Relaxed structures from a DFT study of the reaction Te (adatom) + Si (top layer) → Te (top layer) + Si (adatom) (incorporation of an adatom) on clean Si(001)-2×1, strained by −1.5% in its plane

They can include metastable forms and reference structures, such as a clean host or a free molecule. Learned potentials proposed many of the starting structures, and made any amorphous part.

A slab (H32Si112Te), relaxed in r2SCAN+rVV10 with the first 64 atoms held:
145
Lattice="15.1441 0 0 0 15.1441 0 0 0 25" pbc="T T F"
H 1.893 0.771 6
H 5.679 0.771 6
H 9.465 0.771 6
H 13.251 0.771 6
H 1.893 3.015 6
H 5.679 3.015 6
H 9.465 3.015 6
H 13.251 3.015 6
H 1.893 4.557 6
H 5.679 4.557 6
H 9.465 4.557 6
H 13.251 4.557 6
H 1.893 6.801 6
H 5.679 6.801 6
H 9.465 6.801 6
H 13.251 6.801 6
H 1.893 8.343 6
H 5.679 8.343 6
H 9.465 8.343 6
H 13.251 8.343 6
H 1.893 10.587 6
H 5.679 10.587 6
H 9.465 10.587 6
H 13.251 10.587 6
H 1.893 12.129 6
H 5.679 12.129 6
H 9.465 12.129 6
H 13.251 12.129 6
H 1.893 14.373 6
H 5.679 14.373 6
H 9.465 14.373 6
H 13.251 14.373 6
Si 1.893 1.893 6.98
Si 5.679 1.893 6.98
Si 9.465 1.893 6.98
Si 13.251 1.893 6.98
Si 1.893 5.679 6.98
Si 5.679 5.679 6.98
Si 9.465 5.679 6.98
Si 13.251 5.679 6.98
Si 1.893 9.465 6.98
Si 5.679 9.465 6.98
Si 9.465 9.465 6.98
Si 13.251 9.465 6.98
Si 1.893 13.251 6.98
Si 5.679 13.251 6.98
Si 9.465 13.251 6.98
Si 13.251 13.251 6.98
Si 0 1.893 8.354
Si 3.786 1.893 8.354
Si 7.572 1.893 8.354
Si 11.358 1.893 8.354
Si 0 5.679 8.354
Si 3.786 5.679 8.354
Si 7.572 5.679 8.354
Si 11.358 5.679 8.354
Si 0 9.465 8.354
Si 3.786 9.465 8.354
Si 7.572 9.465 8.354
Si 11.358 9.465 8.354
Si 0 13.251 8.354
Si 3.786 13.251 8.354
Si 7.572 13.251 8.354
Si 11.358 13.251 8.354
Si 7.51 0.001 9.724
Si 3.828 3.792 9.738
Si 7.56 3.786 9.727
Si 11.413 3.786 9.736
Si 15.117 3.793 9.735
Si 3.801 7.569 9.721
Si 7.515 7.57 9.709
Si 11.38 7.562 9.69
Si 15.092 7.572 9.721
Si 3.848 11.36 9.726
Si 7.57 11.361 9.724
Si 11.401 11.369 9.716
Si 15.132 11.357 9.729
Si 3.792 15.141 9.743
Si 11.388 15.139 9.736
Si 15.088 15.142 9.735
Si 1.9 3.81 11.039
Si 9.486 3.788 11.029
Si 1.874 7.592 11.012
Si 9.453 7.571 10.958
Si 1.928 11.383 11.017
Si 9.492 11.358 11.029
Si 1.856 15.128 11.044
Si 9.439 15.14 10.998
Si 13.212 7.537 11.146
Si 5.654 0.002 11.196
Si 5.707 3.769 11.182
Si 13.273 3.781 11.21
Si 5.661 7.571 11.168
Si 5.724 11.383 11.175
Si 13.257 11.384 11.159
Si 13.24 15.117 11.218
Si 9.531 5.717 12.325
Si 9.56 9.427 12.319
Si 1.88 1.904 12.365
Si 9.46 1.881 12.354
Si 1.857 5.729 12.396
Si 1.971 9.481 12.352
Si 1.867 13.237 12.414
Si 9.471 13.26 12.367
Si 13.16 9.454 12.478
Si 5.679 1.892 12.627
Si 13.252 1.877 12.621
Si 5.662 5.676 12.579
Si 13.203 5.682 12.621
Si 5.7 9.471 12.56
Si 5.689 13.26 12.622
Si 13.293 13.222 12.661
Si 0.022 9.446 13.639
Si 7.698 5.663 13.768
Si 7.728 9.495 13.75
Si 0.086 1.75 13.918
Si 7.67 1.753 13.907
Si 3.678 1.998 13.892
Si 11.259 1.979 13.89
Si 3.704 5.564 13.897
Si 11.229 5.719 13.914
Si 0.028 5.783 13.935
Si 11.274 9.427 13.895
Si 3.773 9.652 13.886
Si 3.705 13.134 13.898
Si 11.28 13.144 13.9
Si 7.674 13.391 13.913
Si 0.129 13.19 13.999
Si 8.62 3.72 14.646
Si 2.973 7.628 14.596
Si 8.652 11.431 14.643
Si 2.802 15.126 14.642
Si 0.96 3.769 14.665
Si 10.366 15.13 14.66
Si 0.909 11.205 15.096
Si 0.692 7.709 15.164
Si 10.821 3.823 15.302
Si 10.857 11.301 15.306
Si 8.146 0.001 15.431
Si 3.186 3.784 15.38
Te 8.288 7.584 15.411
Si 11.04 7.585 15.38
Si 3.289 11.368 15.427
Si 0.597 15.09 15.375
Si 14.593 9.577 15.969
